Relaxed structures from a DFT study of Ru(C6H6)(chd) adsorbed on Al-terminated RuAl(100)

They can include metastable forms and reference structures, such as a clean host or a free molecule. Learned potentials proposed many of the starting structures, and made any amorphous part.

A slab (Al72C12H14Ru55), relaxed in rev-vdW-DF2 with the first 72 atoms held:
153
Lattice="12.6974 0 0 0 12.6974 0 0 0 30" pbc="T T F"
Al 0 0 6
Al 4.233 0 6
Al 8.465 0 6
Al 2.116 2.116 6
Al 6.349 2.116 6
Al 10.581 2.116 6
Al 0 4.233 6
Al 4.233 4.233 6
Al 8.465 4.233 6
Al 2.116 6.349 6
Al 6.349 6.349 6
Al 10.581 6.349 6
Al 0 8.465 6
Al 4.233 8.465 6
Al 8.465 8.465 6
Al 2.116 10.581 6
Al 6.349 10.581 6
Al 10.581 10.581 6
Ru 2.116 0 7.496
Ru 6.349 0 7.496
Ru 10.581 0 7.496
Ru 0 2.116 7.496
Ru 4.233 2.116 7.496
Ru 8.465 2.116 7.496
Ru 2.116 4.233 7.496
Ru 6.349 4.233 7.496
Ru 10.581 4.233 7.496
Ru 0 6.349 7.496
Ru 4.233 6.349 7.496
Ru 8.465 6.349 7.496
Ru 2.116 8.465 7.496
Ru 6.349 8.465 7.496
Ru 10.581 8.465 7.496
Ru 0 10.581 7.496
Ru 4.233 10.581 7.496
Ru 8.465 10.581 7.496
Al 0 0 8.993
Al 4.233 0 8.993
Al 8.465 0 8.993
Al 2.116 2.116 8.993
Al 6.349 2.116 8.993
Al 10.581 2.116 8.993
Al 0 4.233 8.993
Al 4.233 4.233 8.993
Al 8.465 4.233 8.993
Al 2.116 6.349 8.993
Al 6.349 6.349 8.993
Al 10.581 6.349 8.993
Al 0 8.465 8.993
Al 4.233 8.465 8.993
Al 8.465 8.465 8.993
Al 2.116 10.581 8.993
Al 6.349 10.581 8.993
Al 10.581 10.581 8.993
Ru 2.116 0 10.489
Ru 6.349 0 10.489
Ru 10.581 0 10.489
Ru 0 2.116 10.489
Ru 4.233 2.116 10.489
Ru 8.465 2.116 10.489
Ru 2.116 4.233 10.489
Ru 6.349 4.233 10.489
Ru 10.581 4.233 10.489
Ru 0 6.349 10.489
Ru 4.233 6.349 10.489
Ru 8.465 6.349 10.489
Ru 2.116 8.465 10.489
Ru 6.349 8.465 10.489
Ru 10.581 8.465 10.489
Ru 0 10.581 10.489
Ru 4.233 10.581 10.489
Ru 8.465 10.581 10.489
Al 12.694 0.011 11.967
Al 2.113 2.118 11.955
Al 6.35 2.117 11.951
Al 10.584 2.11 11.96
Al 0 4.229 11.962
Al 4.233 4.234 11.952
Al 8.464 4.232 11.952
Al 6.347 6.347 11.952
Al 10.583 6.349 11.955
Al 2.114 6.356 11.96
Al 0.002 8.455 11.957
Al 4.23 8.47 11.96
Al 8.462 8.469 11.956
Al 2.126 10.579 11.97
Al 6.347 10.582 11.968
Al 10.568 10.584 11.966
Al 4.235 12.691 11.957
Al 8.472 12.692 11.963
Ru 6.35 0.002 13.532
Ru 0.001 2.097 13.542
Ru 4.238 2.12 13.517
Ru 8.464 2.117 13.52
Ru 2.119 4.236 13.531
Ru 6.349 4.233 13.537
Ru 10.579 4.23 13.53
Ru 4.234 6.349 13.524
Ru 8.46 6.344 13.52
Ru 12.696 6.353 13.54
Ru 2.11 8.49 13.537
Ru 6.346 8.462 13.527
Ru 10.582 8.476 13.517
Ru 12.692 10.59 13.46
Ru 2.107 12.683 13.502
Ru 10.605 12.677 13.544
Ru 4.206 10.581 13.559
Ru 8.483 10.579 13.556
Al 4.208 0.004 14.765
Al 8.487 0.001 14.771
Al 2.119 2.093 14.755
Al 6.351 2.113 14.777
Al 10.584 2.096 14.769
Al 0 4.221 14.772
Al 4.23 4.233 14.776
Al 8.467 4.23 14.777
Al 2.114 6.371 14.768
Al 6.347 6.351 14.778
Al 10.577 6.364 14.763
Al 4.22 8.466 14.78
Al 8.474 8.459 14.771
Al 12.692 8.508 14.794
Al 6.345 10.581 14.77
Al 10.638 10.573 14.912
Al 0.031 12.658 14.943
Al 2.045 10.61 14.965
C 1.323 10.863 16.974
C 0.317 12.068 16.958
C 11.076 10.435 17.121
C 12.033 9.305 17.255
C 0.729 9.557 17.321
H 11.638 8.296 17.406
H 0.731 0.259 17.459
H 1.403 8.71 17.482
H 10.049 10.239 17.454
C 11.668 11.746 17.459
H 2.223 11.063 17.576
H 10.969 12.581 17.599
Ru 12.312 10.559 19.04
H 10.131 9.227 20.162
C 11.071 9.685 20.494
H 10.173 11.74 20.51
C 11.063 11.122 20.655
H 12.481 0.091 20.838
C 0.742 10.759 20.839
H 1.754 11.177 20.797
C 12.347 11.704 20.844
H 12.023 7.825 20.978
H 1.403 8.775 21.331
C 11.916 8.828 21.419
C 0.608 9.47 21.638
H 11.39 8.685 22.382
H 0.776 9.677 22.712

A slab (Al72C12H14Ru55), relaxed in rev-vdW-DF2 with the first 72 atoms held:
153
Lattice="12.6974 0 0 0 12.6974 0 0 0 30" pbc="T T F"
Al 0 0 6
Al 4.233 0 6
Al 8.465 0 6
Al 2.116 2.116 6
Al 6.349 2.116 6
Al 10.581 2.116 6
Al 0 4.233 6
Al 4.233 4.233 6
Al 8.465 4.233 6
Al 2.116 6.349 6
Al 6.349 6.349 6
Al 10.581 6.349 6
Al 0 8.465 6
Al 4.233 8.465 6
Al 8.465 8.465 6
Al 2.116 10.581 6
Al 6.349 10.581 6
Al 10.581 10.581 6
Ru 2.116 0 7.496
Ru 6.349 0 7.496
Ru 10.581 0 7.496
Ru 0 2.116 7.496
Ru 4.233 2.116 7.496
Ru 8.465 2.116 7.496
Ru 2.116 4.233 7.496
Ru 6.349 4.233 7.496
Ru 10.581 4.233 7.496
Ru 0 6.349 7.496
Ru 4.233 6.349 7.496
Ru 8.465 6.349 7.496
Ru 2.116 8.465 7.496
Ru 6.349 8.465 7.496
Ru 10.581 8.465 7.496
Ru 0 10.581 7.496
Ru 4.233 10.581 7.496
Ru 8.465 10.581 7.496
Al 0 0 8.993
Al 4.233 0 8.993
Al 8.465 0 8.993
Al 2.116 2.116 8.993
Al 6.349 2.116 8.993
Al 10.581 2.116 8.993
Al 0 4.233 8.993
Al 4.233 4.233 8.993
Al 8.465 4.233 8.993
Al 2.116 6.349 8.993
Al 6.349 6.349 8.993
Al 10.581 6.349 8.993
Al 0 8.465 8.993
Al 4.233 8.465 8.993
Al 8.465 8.465 8.993
Al 2.116 10.581 8.993
Al 6.349 10.581 8.993
Al 10.581 10.581 8.993
Ru 2.116 0 10.489
Ru 6.349 0 10.489
Ru 10.581 0 10.489
Ru 0 2.116 10.489
Ru 4.233 2.116 10.489
Ru 8.465 2.116 10.489
Ru 2.116 4.233 10.489
Ru 6.349 4.233 10.489
Ru 10.581 4.233 10.489
Ru 0 6.349 10.489
Ru 4.233 6.349 10.489
Ru 8.465 6.349 10.489
Ru 2.116 8.465 10.489
Ru 6.349 8.465 10.489
Ru 10.581 8.465 10.489
Ru 0 10.581 10.489
Ru 4.233 10.581 10.489
Ru 8.465 10.581 10.489
Al 0 0 11.953
Al 4.233 0 11.953
Al 8.466 0 11.956
Al 2.116 2.117 11.955
Al 6.349 2.117 11.955
Al 10.58 2.116 11.955
Al 0 4.233 11.955
Al 4.233 4.233 11.956
Al 8.465 4.233 11.956
Al 2.116 6.349 11.956
Al 6.349 6.348 11.956
Al 10.58 6.348 11.955
Al 0.001 8.465 11.954
Al 4.232 8.465 11.955
Al 8.464 8.465 11.955
Al 2.117 10.581 11.954
Al 6.349 10.581 11.956
Al 10.58 10.582 11.955
Ru 2.117 -0.001 13.528
Ru 6.352 0 13.53
Ru 10.582 0.001 13.532
Ru 4.233 2.117 13.532
Ru 8.465 2.116 13.533
Ru 12.696 2.118 13.528
Ru 2.116 4.234 13.536
Ru 6.349 4.233 13.534
Ru 10.581 4.233 13.532
Ru -0.001 6.347 13.53
Ru 4.232 6.349 13.533
Ru 8.465 6.349 13.535
Ru 2.116 8.467 13.534
Ru 6.349 8.465 13.531
Ru 10.58 8.464 13.528
Ru 0.002 10.581 13.526
Ru 4.233 10.581 13.532
Ru 8.465 10.581 13.537
Al 8.466 0.001 14.782
Al 2.114 2.113 14.776
Al 6.348 2.115 14.78
Al 10.581 2.118 14.779
Al 4.233 4.233 14.78
Al 8.465 4.232 14.78
Al 12.696 4.232 14.78
Al 6.347 6.35 14.78
Al 10.582 6.35 14.779
Al 2.115 6.355 14.78
Al 0 8.466 14.776
Al 4.231 8.467 14.78
Al 8.464 8.465 14.78
Al 2.123 10.583 14.783
Al 6.344 10.581 14.781
Al 10.588 10.581 14.776
Al 0.006 12.695 14.772
Al 4.236 12.695 14.771
H 1.417 10.509 16.909
H 2.611 0.067 17.243
H 11.611 0.457 17.581
H 3.657 9.22 17.664
C 2.05 10.662 17.804
H 11.232 10.715 17.945
C 2.62 11.971 17.997
H 2.119 8.553 18.226
C 2.779 9.432 18.31
C 11.803 0.02 18.566
C 11.576 11.335 18.777
Ru 0.989 11.736 19.346
C 3.084 12.188 19.33
H 12.592 1.862 19.431
C 12.364 0.809 19.607
H 3.457 0.464 19.656
C 3.217 9.661 19.767
H 4.305 9.49 19.883
C 11.834 10.735 20.046
H 11.661 9.67 20.2
C 2.867 11.072 20.21
H 2.718 8.941 20.435
C 12.59 0.233 20.889
C 12.336 11.549 21.098
H 3.015 11.266 21.279
H 0.32 0.836 21.691
H 12.579 11.097 22.061

A slab (Al72C12H14Ru55), relaxed in rev-vdW-DF2 with the first 72 atoms held:
153
Lattice="12.6974 0 0 0 12.6974 0 0 0 30" pbc="T T F"
Al 0 0 6
Al 4.233 0 6
Al 8.465 0 6
Al 2.116 2.116 6
Al 6.349 2.116 6
Al 10.581 2.116 6
Al 0 4.233 6
Al 4.233 4.233 6
Al 8.465 4.233 6
Al 2.116 6.349 6
Al 6.349 6.349 6
Al 10.581 6.349 6
Al 0 8.465 6
Al 4.233 8.465 6
Al 8.465 8.465 6
Al 2.116 10.581 6
Al 6.349 10.581 6
Al 10.581 10.581 6
Ru 2.116 0 7.496
Ru 6.349 0 7.496
Ru 10.581 0 7.496
Ru 0 2.116 7.496
Ru 4.233 2.116 7.496
Ru 8.465 2.116 7.496
Ru 2.116 4.233 7.496
Ru 6.349 4.233 7.496
Ru 10.581 4.233 7.496
Ru 0 6.349 7.496
Ru 4.233 6.349 7.496
Ru 8.465 6.349 7.496
Ru 2.116 8.465 7.496
Ru 6.349 8.465 7.496
Ru 10.581 8.465 7.496
Ru 0 10.581 7.496
Ru 4.233 10.581 7.496
Ru 8.465 10.581 7.496
Al 0 0 8.993
Al 4.233 0 8.993
Al 8.465 0 8.993
Al 2.116 2.116 8.993
Al 6.349 2.116 8.993
Al 10.581 2.116 8.993
Al 0 4.233 8.993
Al 4.233 4.233 8.993
Al 8.465 4.233 8.993
Al 2.116 6.349 8.993
Al 6.349 6.349 8.993
Al 10.581 6.349 8.993
Al 0 8.465 8.993
Al 4.233 8.465 8.993
Al 8.465 8.465 8.993
Al 2.116 10.581 8.993
Al 6.349 10.581 8.993
Al 10.581 10.581 8.993
Ru 2.116 0 10.489
Ru 6.349 0 10.489
Ru 10.581 0 10.489
Ru 0 2.116 10.489
Ru 4.233 2.116 10.489
Ru 8.465 2.116 10.489
Ru 2.116 4.233 10.489
Ru 6.349 4.233 10.489
Ru 10.581 4.233 10.489
Ru 0 6.349 10.489
Ru 4.233 6.349 10.489
Ru 8.465 6.349 10.489
Ru 2.116 8.465 10.489
Ru 6.349 8.465 10.489
Ru 10.581 8.465 10.489
Ru 0 10.581 10.489
Ru 4.233 10.581 10.489
Ru 8.465 10.581 10.489
Al 8.467 0.013 11.966
Al 2.116 2.117 11.952
Al 6.353 2.118 11.956
Al 10.575 2.109 11.963
Al 0.001 4.231 11.951
Al 4.231 4.234 11.952
Al 8.466 4.234 11.968
Al 2.118 6.348 11.952
Al 10.575 6.345 11.957
Al 6.354 6.351 11.96
Al 0.002 8.467 11.954
Al 4.239 8.467 11.96
Al 8.462 8.456 11.97
Al 2.113 10.581 11.961
Al 6.339 10.579 11.958
Al 10.592 10.584 11.967
Al 4.233 12.696 11.955
Al 12.691 12.695 11.96
Ru 2.115 0.002 13.53
Ru 6.361 -0.001 13.52
Ru 0.002 2.117 13.52
Ru 4.229 2.121 13.521
Ru 2.117 4.232 13.537
Ru 6.346 4.235 13.527
Ru 10.583 4.231 13.532
Ru 0.005 6.343 13.517
Ru 4.233 6.348 13.524
Ru 2.12 8.462 13.531
Ru 6.374 8.471 13.537
Ru 10.568 8.473 13.501
Ru 4.237 10.583 13.54
Ru 8.473 10.587 13.461
Ru 12.68 10.58 13.54
Ru 10.561 12.673 13.543
Ru 8.463 2.097 13.557
Ru 8.465 6.374 13.559
Al 4.248 0.003 14.764
Al 2.114 2.114 14.777
Al 6.343 2.108 14.771
Al 10.583 2.094 14.771
Al 4.236 4.234 14.778
Al 8.465 4.236 14.77
Al 12.695 4.23 14.777
Al 2.117 6.351 14.776
Al 6.35 6.361 14.78
Al 10.586 6.373 14.764
Al 4.255 8.466 14.769
Al 12.675 8.462 14.755
Al 2.105 10.581 14.772
Al 6.391 10.586 14.795
Al 12.677 12.694 14.768
Al 10.544 10.549 14.937
Al 8.458 12.641 14.917
Al 8.494 8.536 14.963
C 8.754 9.255 16.97
C 9.961 10.257 16.957
C 8.339 12.203 17.125
C 7.452 9.854 17.327
C 7.21 11.248 17.275
H 10.854 9.84 17.447
H 6.204 11.646 17.438
H 8.15 0.531 17.468
H 6.603 9.184 17.491
C 9.652 11.609 17.451
H 8.954 8.353 17.57
H 10.492 12.303 17.581
Ru 8.498 10.939 19.04
H 7.114 0.346 20.249
H 9.636 0.394 20.521
C 7.617 12.115 20.547
H 9.24 8.79 20.724
C 9.056 12.175 20.663
C 8.787 9.785 20.804
H 10.782 10.817 20.766
C 9.694 10.91 20.805
H 5.811 11.077 21.057
H 6.851 9.034 21.356
C 6.82 11.217 21.477
C 7.524 9.854 21.652
H 6.68 11.72 22.452
H 7.776 9.678 22.715

A slab (Al72C12H14Ru55), relaxed in rev-vdW-DF2 with the first 72 atoms held:
153
Lattice="12.6974 0 0 0 12.6974 0 0 0 30" pbc="T T F"
Al 0 0 6
Al 4.233 0 6
Al 8.465 0 6
Al 2.116 2.116 6
Al 6.349 2.116 6
Al 10.581 2.116 6
Al 0 4.233 6
Al 4.233 4.233 6
Al 8.465 4.233 6
Al 2.116 6.349 6
Al 6.349 6.349 6
Al 10.581 6.349 6
Al 0 8.465 6
Al 4.233 8.465 6
Al 8.465 8.465 6
Al 2.116 10.581 6
Al 6.349 10.581 6
Al 10.581 10.581 6
Ru 2.116 0 7.496
Ru 6.349 0 7.496
Ru 10.581 0 7.496
Ru 0 2.116 7.496
Ru 4.233 2.116 7.496
Ru 8.465 2.116 7.496
Ru 2.116 4.233 7.496
Ru 6.349 4.233 7.496
Ru 10.581 4.233 7.496
Ru 0 6.349 7.496
Ru 4.233 6.349 7.496
Ru 8.465 6.349 7.496
Ru 2.116 8.465 7.496
Ru 6.349 8.465 7.496
Ru 10.581 8.465 7.496
Ru 0 10.581 7.496
Ru 4.233 10.581 7.496
Ru 8.465 10.581 7.496
Al 0 0 8.993
Al 4.233 0 8.993
Al 8.465 0 8.993
Al 2.116 2.116 8.993
Al 6.349 2.116 8.993
Al 10.581 2.116 8.993
Al 0 4.233 8.993
Al 4.233 4.233 8.993
Al 8.465 4.233 8.993
Al 2.116 6.349 8.993
Al 6.349 6.349 8.993
Al 10.581 6.349 8.993
Al 0 8.465 8.993
Al 4.233 8.465 8.993
Al 8.465 8.465 8.993
Al 2.116 10.581 8.993
Al 6.349 10.581 8.993
Al 10.581 10.581 8.993
Ru 2.116 0 10.489
Ru 6.349 0 10.489
Ru 10.581 0 10.489
Ru 0 2.116 10.489
Ru 4.233 2.116 10.489
Ru 8.465 2.116 10.489
Ru 2.116 4.233 10.489
Ru 6.349 4.233 10.489
Ru 10.581 4.233 10.489
Ru 0 6.349 10.489
Ru 4.233 6.349 10.489
Ru 8.465 6.349 10.489
Ru 2.116 8.465 10.489
Ru 6.349 8.465 10.489
Ru 10.581 8.465 10.489
Ru 0 10.581 10.489
Ru 4.233 10.581 10.489
Ru 8.465 10.581 10.489
Al 0.001 0 11.955
Al 4.232 0.001 11.955
Al 8.465 0.001 11.954
Al 2.117 2.116 11.956
Al 6.349 2.116 11.956
Al 10.581 2.116 11.955
Al 0.001 4.232 11.954
Al 4.232 4.232 11.956
Al 8.465 4.233 11.956
Al 2.117 6.349 11.955
Al 6.349 6.349 11.956
Al 10.58 6.349 11.954
Al 0.001 8.465 11.954
Al 4.232 8.465 11.956
Al 8.464 8.464 11.954
Al 2.116 10.581 11.955
Al 6.348 10.581 11.954
Al 10.582 10.581 11.953
Ru 2.117 0 13.533
Ru 6.349 0 13.532
Ru 10.583 0.001 13.529
Ru 0.001 2.117 13.533
Ru 4.233 2.116 13.534
Ru 8.466 2.118 13.536
Ru 2.117 4.232 13.535
Ru 6.349 4.233 13.532
Ru 10.582 4.231 13.53
Ru 0.002 6.347 13.528
Ru 4.233 6.349 13.532
Ru 8.465 6.351 13.534
Ru 2.117 8.465 13.536
Ru 6.349 8.465 13.533
Ru 10.58 8.465 13.527
Ru 0 10.582 13.531
Ru 4.23 10.581 13.531
Ru 8.465 10.58 13.528
Al 0 0 14.78
Al 4.234 -0.001 14.78
Al 2.117 2.116 14.78
Al 6.349 2.116 14.779
Al 10.582 2.116 14.78
Al -0.001 4.233 14.779
Al 4.234 4.233 14.78
Al 8.466 4.239 14.78
Al 2.117 6.349 14.78
Al 10.582 6.35 14.775
Al 6.35 6.35 14.781
Al 4.237 8.465 14.782
Al 8.459 8.468 14.784
Al 12.692 8.463 14.773
Al 2.115 10.582 14.781
Al 6.347 10.579 14.774
Al 10.576 10.58 14.772
Al 8.466 12.695 14.774
H 9.163 8.311 16.915
H 8.239 10.691 17.237
H 12.016 10.487 17.466
H 6.817 7.288 17.728
C 8.574 8.546 17.822
H 12.06 8.05 18.013
C 8.162 9.915 18.006
H 8.281 6.466 18.285
C 7.721 7.413 18.359
C 11.775 10.154 18.48
C 11.812 8.773 18.795
H 11.263 12.148 19.204
Ru 9.782 9.506 19.329
C 7.754 10.201 19.344
C 11.342 11.09 19.46
H 7.504 11.216 19.663
C 7.332 7.713 19.818
H 6.234 7.674 19.949
C 11.483 8.311 20.103
C 7.856 9.078 20.235
H 11.506 7.247 20.338
H 7.751 6.949 20.492
C 11.054 10.649 20.782
C 11.106 9.265 21.09
H 7.753 9.301 21.303
H 10.726 11.363 21.54
H 10.81 8.924 22.083
